Relaxed point defects in ZnInGeAs3 (Cm)

Each is one defect in a periodic cell, named by the atoms that it adds and removes. Nearby atoms may have rearranged, and its site needn't be the most stable one. Unless it was free, the lattice is the bulk crystal's, which may come from another functional.

Ru in place of one In atom (As24Ge8In7RuZn8, atomic moments summing to 0.7 μB), loosely relaxed in r2SCAN+rVV10:
48
Lattice="2.4732 8.1638 -5.2507 2.4732 -8.1638 -5.2507 -11.0573 0 -5.2352" pbc="T T T"
As -3.063 -1.881 -12.762
As -2.995 1.808 -12.776
Ge -5.497 -2.041 -12.418
Ge -5.451 1.972 -12.434
As -6.198 -4.075 -11.12
As -6.213 -0.018 -11.138
As -6.174 4.015 -11.146
Zn -1.825 -1.983 -10.583
Zn -1.79 2.015 -10.567
Zn -8.563 4.036 -10.46
Zn -8.587 -4.069 -10.446
As -2.288 -4.047 -9.352
As -9.066 -6.139 -9.301
As -2.316 0.012 -9.301
As -2.297 4.074 -9.347
As -9.078 6.096 -9.306
As -9.049 -2.021 -9.23
As -9.05 2.013 -9.216
In 1.876 -2.045 -8.857
In -4.873 4.094 -8.852
In -4.854 -4.133 -8.848
In -4.897 -0.016 -8.832
In 1.896 2.048 -8.832
As -5.556 -2.092 -7.361
As 1.212 -0.004 -7.366
As -5.552 2.054 -7.353
As 1.205 -4.057 -7.337
As 1.217 4.074 -7.34
Ge -1.217 -4.035 -7.174
Ge -1.203 0.012 -7.162
Ge -1.205 4.081 -7.184
Ge -7.961 -2.052 -7.065
Ge -7.956 2.01 -7.053
As -1.881 -6.095 -5.897
As -1.932 -2.005 -5.867
As -1.895 2.047 -5.878
As -1.907 6.137 -5.911
As -8.596 -0.028 -5.61
Zn -4.281 2.047 -5.268
Zn -4.343 -1.991 -5.244
Zn 2.46 0.004 -5.238
Zn 2.471 8.141 -5.247
As -4.928 0.052 -4.008
In -0.573 -2.051 -3.589
Ru -7.299 -0.046 -3.599
In -0.578 2.064 -3.574
As -1.238 0 -2.126
Ge -3.66 0.024 -1.923

Ru in place of one In atom (As24Ge8In7RuZn8, charge +2, atomic moments summing to 0.7 μB), loosely relaxed in r2SCAN+rVV10:
48
Lattice="2.4732 8.1638 -5.2507 2.4732 -8.1638 -5.2507 -11.0573 0 -5.2352" pbc="T T T"
As -3.01 -1.854 -12.725
As -3.017 1.828 -12.737
Ge -5.489 -1.979 -12.442
Ge -5.493 1.994 -12.437
As -6.174 -4.019 -11.143
As -6.218 0.009 -11.138
As -6.185 4.026 -11.141
Zn -8.569 -4.022 -10.468
Zn -1.788 -2.003 -10.533
Zn -1.778 2.003 -10.541
Zn -8.575 4.037 -10.478
As -9.054 -6.092 -9.321
As -2.282 -4.07 -9.341
As -2.318 -0.001 -9.296
As -2.283 4.062 -9.337
As -9.046 6.117 -9.337
As -9.06 -2.005 -9.231
As -9.063 2.032 -9.224
In -4.838 -4.101 -8.862
In 1.902 -2.046 -8.865
In 1.901 2.04 -8.851
In -4.842 4.096 -8.865
In -4.892 0.007 -8.83
As -5.565 -2.079 -7.369
As 1.221 -0.01 -7.377
As 1.212 -4.052 -7.338
As -5.552 2.074 -7.343
As 1.21 4.05 -7.342
Ge -1.212 -4.042 -7.169
Ge -1.194 0.003 -7.16
Ge -1.209 4.051 -7.169
Ge -7.961 -2.069 -7.085
Ge -7.949 2.08 -7.086
As -1.89 -6.101 -5.903
As -1.918 -2.008 -5.866
As -1.911 2.016 -5.863
As -1.897 6.106 -5.901
As -8.529 0.005 -5.65
Zn -4.32 -2.033 -5.271
Zn 2.441 -8.138 -5.249
Zn 2.421 0.013 -5.24
Zn -4.308 2.017 -5.247
As -5.001 -0.011 -4.009
In -0.588 -2.069 -3.58
Ru -7.351 -0.012 -3.588
In -0.59 2.064 -3.57
As -1.266 -0.008 -2.143
Ge -3.685 0 -1.89

Ru in place of one In atom (As24Ge8In7RuZn8, charge +1), relaxed in HSE06:
48
Lattice="2.4732 8.1638 -5.2507 2.4732 -8.1638 -5.2507 -11.0573 0 -5.2352" pbc="T T T"
As -3.024 -1.873 -12.754
As -3.022 1.842 -12.768
Ge -5.474 -1.983 -12.444
Ge -5.47 1.976 -12.449
As -6.142 4.025 -11.151
As -6.142 -4.031 -11.142
As -6.191 0.001 -11.13
Zn -8.56 -4.041 -10.477
Zn -1.794 -2.003 -10.545
Zn -1.78 2.003 -10.545
Zn -8.557 4.036 -10.481
As -9.061 -6.11 -9.311
As -2.29 -4.069 -9.331
As -2.317 -0.001 -9.292
As -2.288 4.062 -9.325
As -9.061 6.106 -9.314
As -9.067 -2.015 -9.226
As -9.066 2.022 -9.218
In -4.843 -4.115 -8.855
In -4.848 4.103 -8.859
In 1.895 -2.049 -8.84
In -4.886 -0.008 -8.832
In 1.902 2.04 -8.834
As 1.194 -4.063 -7.353
As -5.556 -2.083 -7.38
As 1.197 -0.006 -7.381
As -5.551 2.063 -7.377
As 1.195 4.058 -7.355
Ge -1.216 -4.047 -7.172
Ge -1.209 -0.004 -7.161
Ge -1.216 4.056 -7.169
Ge -7.946 -2.057 -7.098
Ge -7.938 2.057 -7.091
As -1.868 -6.103 -5.892
As -1.915 -2.016 -5.859
As -1.903 2.018 -5.863
As -1.88 6.112 -5.887
As -8.513 -0.001 -5.666
Zn -4.337 -2.024 -5.255
Zn -4.324 2.018 -5.256
Zn 2.453 0.006 -5.248
As -5.029 -0.001 -3.982
In -0.59 -2.065 -3.575
Ru -7.363 -0.016 -3.579
In -0.593 2.058 -3.566
As -1.287 -0.008 -2.145
Ge -3.703 0 -1.904
Zn 0 0.001 -0.002

Ru in place of one In atom (As24Ge8In7RuZn8, atomic moments summing to 0.7 μB), relaxed in HSE06:
48
Lattice="2.4732 8.1638 -5.2507 2.4732 -8.1638 -5.2507 -11.0573 0 -5.2352" pbc="T T T"
As -3.092 -1.859 -12.781
As -3.017 1.793 -12.789
Ge -5.499 -2.034 -12.425
Ge -5.447 1.97 -12.443
As -6.168 -4.069 -11.12
As -6.19 -0.014 -11.13
As -6.149 4.013 -11.145
Zn -1.823 -1.986 -10.596
Zn -1.801 2.016 -10.57
Zn -8.577 -4.068 -10.46
Zn -8.56 4.037 -10.468
Zn -8.582 8.148 -10.484
As -9.076 -6.132 -9.29
As -2.297 -4.044 -9.339
As -2.319 0.007 -9.297
As -2.305 4.074 -9.332
As -9.085 6.099 -9.299
As -9.049 -2.026 -9.216
As -9.049 2.013 -9.201
In 1.874 -2.045 -8.855
In -4.857 -4.148 -8.835
In -4.893 -0.016 -8.823
In 1.888 2.048 -8.833
In -4.876 4.112 -8.839
As 1.195 -4.063 -7.358
As -5.563 -2.093 -7.371
As 1.196 -0.004 -7.379
As -5.562 2.056 -7.366
As 1.205 4.078 -7.359
Ge -1.216 -4.042 -7.179
Ge -1.211 0.008 -7.164
Ge -1.207 4.077 -7.184
Ge -7.959 -2.047 -7.062
Ge -7.954 2.006 -7.047
As -1.875 -6.097 -5.895
As -1.912 -2.014 -5.865
As -1.885 2.046 -5.873
As -1.886 6.138 -5.912
As -8.583 -0.031 -5.619
Zn -4.287 2.045 -5.261
Zn -4.336 -1.991 -5.239
Zn 2.464 0 -5.241
As -4.921 0.051 -3.985
In -0.574 -2.046 -3.581
Ru -7.29 -0.043 -3.604
In -0.579 2.057 -3.568
As -1.256 -0.002 -2.13
Ge -3.663 0.027 -1.924

Ru in place of one In atom (As24Ge8In7RuZn8, charge -1, atomic moments summing to 1.5 μB), relaxed in HSE06:
48
Lattice="2.4732 8.1638 -5.2507 2.4732 -8.1638 -5.2507 -11.0573 0 -5.2352" pbc="T T T"
As -3.07 -1.816 -12.719
As -3.002 1.814 -12.662
Ge -5.468 -2.05 -12.393
Ge -5.425 1.99 -12.392
As -6.157 -4.117 -11.128
As -6.194 -0.018 -11.12
As -6.155 4.059 -11.148
Zn -1.833 -2.001 -10.558
Zn -8.564 -4.112 -10.489
Zn -1.814 2.056 -10.503
Zn -8.555 4.06 -10.48
As -9.041 -6.155 -9.264
As -2.299 -4.064 -9.322
As -9.071 -2.064 -9.29
As -2.309 0.011 -9.277
As -9.067 2.027 -9.251
As -2.316 4.105 -9.294
As -9.063 6.108 -9.273
In 1.893 -2.042 -8.853
In -4.866 -4.201 -8.816
In -4.889 -0.015 -8.82
In 1.913 2.05 -8.845
In -4.899 4.185 -8.823
As 1.2 -4.076 -7.377
As -5.57 -2.107 -7.394
As 1.201 0.002 -7.388
As -5.568 2.077 -7.397
As 1.204 4.076 -7.368
Ge -1.211 -4.059 -7.171
Ge -1.206 0.006 -7.151
Ge -1.208 4.098 -7.163
Ge -7.979 -2.043 -7.144
Ge -7.968 1.967 -7.101
As -1.88 -6.105 -5.889
As -1.911 -2.023 -5.868
As -1.894 2.049 -5.875
As -1.89 6.154 -5.896
As -8.543 -0.068 -5.71
Zn -4.34 -1.985 -5.253
Zn 2.463 -0.007 -5.254
Zn -4.309 2.025 -5.273
Zn -10.989 -0.023 -5.24
As -4.974 0.037 -4.022
In -0.581 -2.037 -3.577
Ru -7.342 0.009 -3.597
In -0.584 2.036 -3.578
As -1.263 -0.001 -2.108
Ge -3.689 0.028 -1.97

Ru in place of one In atom (As24Ge8In7RuZn8, charge +3), relaxed in HSE06:
48
Lattice="2.4732 8.1638 -5.2507 2.4732 -8.1638 -5.2507 -11.0573 0 -5.2352" pbc="T T T"
As -3.031 1.802 -12.752
As -3.022 -1.834 -12.739
Ge -5.479 -1.972 -12.45
Ge -5.49 2.007 -12.444
As -6.159 -4.005 -11.147
As -6.176 0.02 -11.148
As -6.167 4.022 -11.137
Zn -8.575 -4.015 -10.471
Zn -1.798 -2.004 -10.528
Zn -1.777 1.989 -10.549
Zn -8.576 4.031 -10.494
As -9.069 -6.098 -9.312
As -2.294 -4.074 -9.32
As -2.349 -0.006 -9.277
As -2.307 4.029 -9.321
As -9.048 6.11 -9.331
As -9.065 -2.008 -9.207
As -9.065 2.036 -9.207
In -4.837 -4.111 -8.856
In 1.902 -2.052 -8.878
In 1.89 2.027 -8.851
In -4.913 0.009 -8.803
In -4.85 4.096 -8.846
As -5.593 -2.099 -7.375
As 1.219 -0.034 -7.375
As 1.191 4.032 -7.357
As 1.203 -4.067 -7.349
As -5.584 2.069 -7.34
Ge -1.213 -4.052 -7.164
Ge -1.192 -0.014 -7.157
Ge -1.216 4.04 -7.165
Ge -7.973 -2.07 -7.067
Ge -7.964 2.083 -7.076
As -1.883 -6.118 -5.906
As -1.907 -2.026 -5.857
As -1.902 2 -5.861
As -1.894 6.095 -5.904
As -8.498 -0.004 -5.636
Zn 2.417 -8.134 -5.258
Zn -4.318 -2.052 -5.258
Zn 2.43 0.007 -5.23
Zn -4.31 2.014 -5.237
As -5.046 -0.022 -4.008
In -0.597 -2.082 -3.565
Ru -7.367 -0.01 -3.578
In -0.595 2.049 -3.566
As -1.31 -0.02 -2.15
Ge -3.718 -0.012 -1.905

Ru in place of one In atom (As24Ge8In7RuZn8, charge -3, atomic moments summing to 1.5 μB), relaxed in HSE06:
48
Lattice="2.4732 8.1638 -5.2507 2.4732 -8.1638 -5.2507 -11.0573 0 -5.2352" pbc="T T T"
As -2.993 1.786 -12.758
As -3.029 -1.848 -12.729
Ge -5.42 -2.082 -12.37
Ge -5.39 2.054 -12.376
As -6.181 -4.141 -11.126
As -6.152 -0.009 -11.147
As -6.182 4.118 -11.135
Zn -1.843 -2.026 -10.573
Zn -1.848 2.046 -10.58
Zn -8.569 -4.118 -10.481
Zn -8.549 -0.001 -10.494
Zn -8.57 4.112 -10.483
As -2.329 -4.059 -9.309
As -9.045 -2.053 -9.278
As -2.323 0.007 -9.298
As -9.047 2.046 -9.273
As -2.345 4.075 -9.313
As -9.061 -6.144 -9.236
As -9.068 6.138 -9.242
In 1.886 -2.043 -8.856
In -4.916 -4.194 -8.8
In -4.913 -0.015 -8.815
In 1.897 2.048 -8.841
In -4.937 4.165 -8.804
As 1.205 -4.097 -7.39
As -5.597 -2.089 -7.381
As 1.189 -0.002 -7.378
As -5.593 2.059 -7.382
As 1.203 4.101 -7.385
Ge -1.211 -4.09 -7.176
Ge -1.224 0.001 -7.164
Ge -1.213 4.095 -7.185
Ge -8.011 -1.958 -7.076
Ge -8.01 1.935 -7.073
As -1.887 -6.136 -5.89
As -1.911 -2.045 -5.883
As -1.906 2.049 -5.886
As -1.888 6.153 -5.91
As -8.551 -0.017 -5.557
Zn -4.32 2.037 -5.26
Zn -4.336 -2.009 -5.25
Zn -10.974 -0.001 -5.222
As -4.902 0.02 -4.065
In -0.56 -2.011 -3.599
Ru -7.244 -0.047 -3.595
In -0.563 2.014 -3.6
As -1.235 0.001 -2.091
Ge -3.672 0.018 -2.007

Ru in place of one In atom (As24Ge8In7RuZn8, charge -2, atomic moments summing to 0.8 μB), relaxed in HSE06:
48
Lattice="2.4732 8.1638 -5.2507 2.4732 -8.1638 -5.2507 -11.0573 0 -5.2352" pbc="T T T"
As -3.117 -1.804 -12.743
As -2.977 1.742 -12.731
Ge -5.489 -2.096 -12.367
Ge -5.395 1.992 -12.388
As -6.164 4.066 -11.15
As -6.19 -4.16 -11.11
As -6.187 -0.026 -11.129
Zn -1.853 -1.986 -10.594
Zn -1.845 2.06 -10.551
Zn -8.582 -4.127 -10.472
Zn -8.578 0.001 -10.485
Zn -8.559 4.07 -10.468
As -2.314 -4.039 -9.326
As -9.055 -2.06 -9.279
As -2.321 0.021 -9.289
As -2.34 4.099 -9.305
As -9.079 6.113 -9.257
As -9.053 -6.169 -9.248
As -9.057 2.027 -9.236
In 1.874 -2.036 -8.865
In -4.889 -4.227 -8.807
In -4.907 -0.024 -8.815
In 1.905 2.056 -8.843
In -4.937 4.193 -8.817
As 1.196 -4.078 -7.381
As -5.59 -2.118 -7.393
As 1.195 0.006 -7.385
As -5.589 2.073 -7.401
As 1.211 4.096 -7.373
Ge -1.216 -4.053 -7.179
Ge -1.214 0.01 -7.162
Ge -1.202 4.112 -7.183
Ge -8.001 -2.007 -7.096
Ge -7.992 1.917 -7.052
As -1.89 -6.094 -5.89
As -1.912 -2.023 -5.871
As -1.875 2.068 -5.888
As -1.896 6.171 -5.919
As -8.524 -0.079 -5.56
Zn -4.348 -1.993 -5.26
Zn -4.28 2.086 -5.31
Zn -10.97 -0.027 -5.231
As -4.862 0.084 -4.09
In -0.564 -2.017 -3.585
Ru -7.19 -0.063 -3.573
In -0.577 2.028 -3.58
As -1.252 0.003 -2.093
Ge -3.683 0.055 -1.991

Ru in place of one In atom (As24Ge8In7RuZn8, charge +2, atomic moments summing to 0.7 μB), relaxed in HSE06:
48
Lattice="2.4732 8.1638 -5.2507 2.4732 -8.1638 -5.2507 -11.0573 0 -5.2352" pbc="T T T"
As -3.033 1.814 -12.755
As -3.025 -1.832 -12.744
Ge -5.485 -1.98 -12.451
Ge -5.49 1.995 -12.452
As -6.152 -4.019 -11.144
As -6.181 0.011 -11.14
As -6.153 4.027 -11.143
Zn -8.569 -4.024 -10.475
Zn -1.793 -1.997 -10.536
Zn -1.777 1.997 -10.545
Zn -8.566 4.038 -10.489
As -9.065 -6.097 -9.319
As -2.292 -4.063 -9.322
As -2.329 0.001 -9.282
As -2.289 4.052 -9.322
As -9.054 6.112 -9.328
As -9.064 -2.006 -9.22
As -9.061 2.032 -9.215
In -4.84 -4.111 -8.856
In 1.9 -2.046 -8.856
In -4.841 4.106 -8.858
In -4.894 0.004 -8.822
In 1.896 2.041 -8.845
As 1.204 -4.059 -7.356
As -5.569 -2.085 -7.374
As 1.212 -0.01 -7.385
As -5.562 2.075 -7.357
As 1.197 4.052 -7.358
Ge -1.207 -4.041 -7.168
Ge -1.195 -0.001 -7.158
Ge -1.212 4.055 -7.166
Ge -7.956 -2.064 -7.088
Ge -7.948 2.075 -7.086
As -1.874 -6.1 -5.901
As -1.906 -2.012 -5.859
As -1.898 2.017 -5.862
As -1.886 6.11 -5.893
As -8.498 0.002 -5.652
Zn 2.448 -8.145 -5.255
Zn -4.321 -2.035 -5.257
Zn 2.439 0.011 -5.243
Zn -4.312 2.028 -5.246
As -5.025 -0.004 -3.997
In -0.594 -2.066 -3.57
Ru -7.353 -0.005 -3.583
In -0.589 2.061 -3.565
As -1.294 -0.006 -2.152
Ge -3.705 0 -1.897

V in place of one Ge atom (As24Ge7In8VZn8, charge +1), relaxed in r2SCAN+rVV10:
48
Lattice="2.4732 8.1638 -5.2507 2.4732 -8.1638 -5.2507 -11.0573 0 -5.2352" pbc="T T T"
As -3.065 -2.059 -12.612
As -3.079 2.053 -12.608
Ge -5.484 -2.031 -12.407
Ge -5.496 2.032 -12.417
As -6.2 -4.06 -11.123
As -6.195 0.003 -11.136
As -6.201 4.066 -11.127
Zn -1.799 -2.044 -10.501
Zn -8.573 -0.008 -10.503
Zn -1.803 2.033 -10.503
Zn -8.583 4.051 -10.483
As -9.058 -6.114 -9.318
As -2.306 -4.086 -9.304
As -9.069 -2.026 -9.274
As -2.292 -0.005 -9.307
As -9.057 2.014 -9.267
As -2.292 4.081 -9.305
As -9.049 6.106 -9.303
In 1.906 -2.031 -8.851
In 1.897 2.033 -8.858
In -4.883 -4.064 -8.826
In -4.868 0.007 -8.846
In -4.872 4.064 -8.84
As 1.207 -4.076 -7.37
As -5.561 -2.019 -7.351
As 1.221 -0.001 -7.372
As 1.209 4.06 -7.355
As -5.556 2.03 -7.349
Ge -1.201 -4.034 -7.171
Ge -1.191 -0.004 -7.17
Ge -1.205 4.025 -7.161
Ge -7.971 -2.047 -7.134
Ge -7.966 2.045 -7.125
As -1.872 -6.111 -5.951
As -1.898 -2.017 -5.891
As -8.655 -0.001 -5.864
As -1.9 2.004 -5.879
As -1.871 6.092 -5.934
Zn 2.473 -4.057 -5.263
Zn -4.282 -2.044 -5.264
Zn -4.28 2.052 -5.267
Zn -11.032 -0.008 -5.239
As -4.681 0.005 -3.925
In -0.587 -2.068 -3.586
In -7.343 0.003 -3.561
In -0.575 2.053 -3.589
As -1.374 -0.005 -2.101
V -3.704 -0.013 -1.805

V in place of one Ge atom (As24Ge7In8VZn8, charge -1, atomic moments summing to 1.8 μB), relaxed in r2SCAN+rVV10:
48
Lattice="2.4732 8.1638 -5.2507 2.4732 -8.1638 -5.2507 -11.0573 0 -5.2352" pbc="T T T"
As -3.076 -2.034 -12.59
As -3.077 2.019 -12.59
Ge -5.491 -2.036 -12.409
Ge -5.49 2.036 -12.406
As -6.193 -4.084 -11.131
As -6.198 0 -11.125
As -6.193 4.087 -11.129
Zn -1.79 -2.078 -10.471
Zn -1.775 2.063 -10.482
As -9.068 -6.13 -9.291
As -2.311 -4.105 -9.284
As -9.059 -2.045 -9.297
As -2.281 -0.003 -9.306
As -9.049 2.046 -9.297
As -2.302 4.089 -9.289
As -9.068 6.14 -9.294
In 1.865 -2.059 -8.868
In 1.865 2.058 -8.864
In -4.88 -4.111 -8.83
In -4.854 0.002 -8.839
In -4.874 4.101 -8.834
As 1.21 -4.083 -7.361
As -5.552 -2.05 -7.378
As 1.221 -0.004 -7.383
As -5.547 2.048 -7.371
As 1.203 4.077 -7.357
Ge -7.963 -2.037 -7.155
Ge -1.195 -0.005 -7.154
Ge -7.958 2.036 -7.153
Ge -1.209 -4.058 -7.134
Ge -1.219 4.049 -7.128
As -1.893 -6.082 -5.907
As -1.9 -2.024 -5.878
As -8.649 0 -5.868
As -1.901 2.013 -5.871
As -1.905 6.067 -5.901
Zn 2.477 -4.091 -5.264
Zn -4.298 -2.032 -5.265
Zn -11.027 0.008 -5.276
Zn 2.474 -0.002 -5.27
Zn -4.297 2.02 -5.256
Zn 2.476 4.098 -5.262
As -4.74 -0.011 -4.028
In -0.579 -2.025 -3.563
In -7.302 -0.005 -3.59
In -0.568 2.023 -3.567
As -1.271 0.002 -2.109
V -3.691 -0.011 -1.851

V in place of one Ge atom (As24Ge7In8VZn8, charge -3, atomic moments summing to 3 μB), relaxed in r2SCAN+rVV10:
48
Lattice="2.4732 8.1638 -5.2507 2.4732 -8.1638 -5.2507 -11.0573 0 -5.2352" pbc="T T T"
As -3.085 -2.025 -12.598
As -3.074 2.01 -12.597
Ge -5.505 -2.105 -12.408
Ge -5.507 2.016 -12.346
V 1.224 0.005 -12.228
As -6.178 4.164 -11.181
As -6.189 -4.132 -11.135
As -6.199 -0.116 -11.14
Zn -8.577 -4.112 -10.482
Zn -1.786 -2.08 -10.475
Zn -1.781 2.081 -10.482
Zn -8.553 4.116 -10.516
As -9.06 -6.141 -9.276
As -2.3 -4.112 -9.295
As -9.049 -2.049 -9.305
As -2.281 0 -9.303
As -9.04 2.049 -9.337
As -2.317 4.099 -9.279
As -9.074 6.144 -9.304
In 1.854 -2.068 -8.869
In -4.867 -0.032 -8.864
In 1.875 2.085 -8.853
In -4.898 4.125 -8.869
In -4.875 -4.125 -8.825
As 1.216 -4.099 -7.362
As -5.544 -2.061 -7.371
As 1.209 0.006 -7.389
As -5.53 2.046 -7.403
As 1.193 4.1 -7.355
Ge -7.943 2.046 -7.19
Ge -1.212 -4.06 -7.126
Ge -7.968 -1.965 -7.144
Ge -1.216 -0.003 -7.128
Ge -1.233 4.044 -7.112
As -1.892 -6.041 -5.893
As -1.899 -2.018 -5.886
As -8.637 0.077 -5.873
As -1.914 2.005 -5.878
As -1.907 6.048 -5.91
Zn -11.02 0.022 -5.298
Zn 2.487 -0.02 -5.282
Zn -4.319 1.982 -5.252
Zn -4.297 -2.009 -5.244
As -4.708 -0.016 -3.983
In -0.571 -2.002 -3.568
In -7.266 0.007 -3.607
In -0.569 1.995 -3.573
As -1.288 -0.002 -2.106

V in place of one Ge atom (As24Ge7In8VZn8, charge -2, atomic moments summing to 2.5 μB), relaxed in r2SCAN+rVV10:
48
Lattice="2.4732 8.1638 -5.2507 2.4732 -8.1638 -5.2507 -11.0573 0 -5.2352" pbc="T T T"
As -3.079 -2.024 -12.593
As -3.069 2.011 -12.591
Ge -5.493 -2.041 -12.42
Ge -5.481 2.039 -12.414
V 1.206 -0.007 -12.227
As -6.189 -4.097 -11.142
As -6.196 0 -11.129
As -6.188 4.098 -11.14
Zn -1.783 -2.086 -10.469
Zn -1.765 2.077 -10.472
As -9.069 -6.143 -9.294
As -2.299 -4.112 -9.283
As -9.06 -2.05 -9.309
As -2.265 -0.002 -9.303
As -9.062 2.05 -9.314
As -2.3 4.103 -9.287
As -9.076 6.143 -9.302
In 1.848 -2.078 -8.877
In 1.855 2.069 -8.869
In -4.867 -4.119 -8.836
In -4.842 -0.003 -8.845
In -4.867 4.112 -8.837
As 1.206 -4.098 -7.363
As -5.534 -2.057 -7.379
As 1.215 -0.005 -7.393
As -5.538 2.052 -7.379
As 1.195 4.088 -7.366
Ge -7.949 -2.031 -7.174
Ge -7.952 2.027 -7.177
Ge -1.217 -4.042 -7.116
Ge -1.207 -0.001 -7.127
Ge -1.229 4.036 -7.116
As -1.889 -6.039 -5.912
As -1.901 -2.005 -5.88
As -8.637 -0.001 -5.874
As -1.906 2.005 -5.879
As -1.906 6.027 -5.913
Zn 2.476 -4.104 -5.27
Zn 2.473 0 -5.28
Zn 2.473 4.102 -5.276
Zn -4.298 -1.995 -5.241
Zn -4.307 1.995 -5.243
As -4.713 -0.002 -3.984
In -0.588 -1.997 -3.561
In -7.264 -0.008 -3.606
In -0.589 1.993 -3.564
As -1.305 -0.001 -2.098
Zn 0.033 0.003 -0.073

V in place of one Ge atom (As24Ge7In8VZn8, atomic moments summing to 1 μB), relaxed in r2SCAN+rVV10:
48
Lattice="2.4732 8.1638 -5.2507 2.4732 -8.1638 -5.2507 -11.0573 0 -5.2352" pbc="T T T"
As -3.077 -2.049 -12.612
As -3.079 2.034 -12.602
Ge -5.492 -2.042 -12.412
Ge -5.494 2.035 -12.415
As -6.203 -4.078 -11.134
As -6.2 -0.002 -11.139
As -6.195 4.077 -11.135
Zn -1.805 -2.066 -10.497
Zn -1.779 2.041 -10.5
As -9.06 -6.121 -9.309
As -2.31 -4.1 -9.303
As -9.077 -2.036 -9.29
As -2.288 -0.009 -9.316
As -9.056 2.03 -9.294
As -2.292 4.082 -9.311
As -9.058 6.119 -9.304
In 1.883 -2.041 -8.884
In -4.864 0 -8.853
In 1.885 2.045 -8.863
In -4.884 -4.093 -8.837
In -4.869 4.08 -8.844
As 1.21 -4.082 -7.391
As -5.56 -2.038 -7.375
As 1.221 -0.006 -7.386
As -5.551 2.033 -7.367
As 1.203 4.069 -7.366
Ge -1.204 -4.058 -7.162
Ge -7.97 -2.04 -7.152
Ge -1.193 -0.009 -7.172
Ge -1.215 4.042 -7.153
Ge -7.965 2.036 -7.15
As -1.862 -6.109 -5.939
As -1.9 -2.026 -5.899
As -8.656 0 -5.873
As -1.903 2.007 -5.89
As -1.902 6.087 -5.943
Zn 2.464 -4.072 -5.277
Zn -4.288 -2.039 -5.275
Zn -11.027 -0.002 -5.252
Zn 2.476 -0.007 -5.275
Zn -4.288 2.03 -5.266
Zn 2.478 4.076 -5.267
As -4.742 -0.016 -3.982
In -0.599 -2.042 -3.584
In -7.335 -0.002 -3.584
In -0.577 2.025 -3.593
As -1.302 0.003 -2.083
V -3.682 -0.014 -1.861

V in place of one Ge atom (As24Ge7In8VZn8, atomic moments summing to 1.1 μB), relaxed in HSE06:
48
Lattice="2.4732 8.1638 -5.2507 2.4732 -8.1638 -5.2507 -11.0573 0 -5.2352" pbc="T T T"
As -3.087 -2.049 -12.624
As -3.089 2.032 -12.622
Ge -5.492 -2.044 -12.415
Ge -5.494 2.036 -12.416
As -6.184 -4.08 -11.13
As -6.181 -0.002 -11.133
As -6.178 4.077 -11.129
Zn -1.798 -2.063 -10.503
Zn -1.778 2.039 -10.512
As -9.066 -6.125 -9.297
As -2.314 -4.097 -9.295
As -9.084 -2.039 -9.281
As -2.288 -0.007 -9.308
As -9.064 2.032 -9.285
As -2.299 4.074 -9.301
As -9.066 6.126 -9.294
In 1.88 -2.041 -8.884
In 1.884 2.042 -8.863
In -4.883 -4.092 -8.833
In -4.861 -0.001 -8.845
In -4.871 4.079 -8.837
As 1.2 -4.081 -7.405
As -5.567 -2.039 -7.383
As 1.206 -0.008 -7.404
As -5.559 2.032 -7.376
As 1.196 4.068 -7.382
Ge -1.203 -4.043 -7.168
Ge -7.969 -2.042 -7.156
Ge -1.197 -0.009 -7.172
Ge -7.964 2.037 -7.154
Ge -1.211 4.032 -7.16
As -1.842 -6.086 -5.944
As -1.887 -2.023 -5.889
As -8.634 0 -5.871
As -1.885 2.006 -5.884
As -1.88 6.068 -5.949
Zn 2.467 -4.076 -5.278
Zn -4.29 -2.042 -5.267
Zn -11.025 0 -5.259
Zn 2.474 -0.008 -5.279
Zn -4.285 2.027 -5.259
Zn 2.478 4.08 -5.268
As -4.757 -0.019 -3.961
In -0.605 -2.036 -3.577
In -7.34 -0.005 -3.579
In -0.582 2.026 -3.587
As -1.318 0.008 -2.096
V -3.69 -0.012 -1.855

V in place of one Ge atom (As24Ge7In8VZn8, charge -1, atomic moments summing to 1.9 μB), relaxed in HSE06:
48
Lattice="2.4732 8.1638 -5.2507 2.4732 -8.1638 -5.2507 -11.0573 0 -5.2352" pbc="T T T"
As -3.088 -2.029 -12.612
As -3.089 2.017 -12.611
Ge -5.49 -2.04 -12.408
Ge -5.492 2.037 -12.41
As -6.177 -4.091 -11.13
As -6.179 0 -11.119
As -6.174 4.092 -11.132
Zn -1.791 -2.075 -10.484
Zn -1.777 2.066 -10.491
As -9.075 -6.136 -9.282
As -2.312 -4.097 -9.272
As -9.066 -2.049 -9.287
As -2.277 -0.001 -9.297
As -9.056 2.049 -9.29
As -2.311 4.085 -9.274
As -9.074 6.14 -9.279
In 1.865 -2.064 -8.865
In 1.866 2.061 -8.861
In -4.879 -4.11 -8.827
In -4.85 -0.002 -8.831
In -4.877 4.102 -8.829
As 1.198 -4.088 -7.375
As -5.557 -2.054 -7.387
As 1.205 -0.005 -7.401
As -5.553 2.047 -7.385
As 1.195 4.079 -7.37
Ge -7.959 -2.032 -7.16
Ge -7.955 2.032 -7.161
Ge -1.211 -4.051 -7.132
Ge -1.2 -0.004 -7.149
Ge -1.216 4.044 -7.13
As -1.877 -6.057 -5.898
As -1.883 -2.023 -5.873
As -8.631 0.002 -5.861
As -1.882 2.017 -5.87
As -1.89 6.043 -5.893
Zn 2.478 -4.095 -5.265
Zn -4.298 -2.033 -5.256
Zn -11.031 0.003 -5.283
Zn 2.47 -0.003 -5.274
Zn -4.295 2.023 -5.253
Zn 2.479 4.102 -5.263
As -4.75 -0.009 -4.022
In -0.583 -2.02 -3.561
In -7.296 -0.005 -3.588
In -0.572 2.018 -3.565
As -1.282 0.002 -2.124
V -3.703 -0.011 -1.843
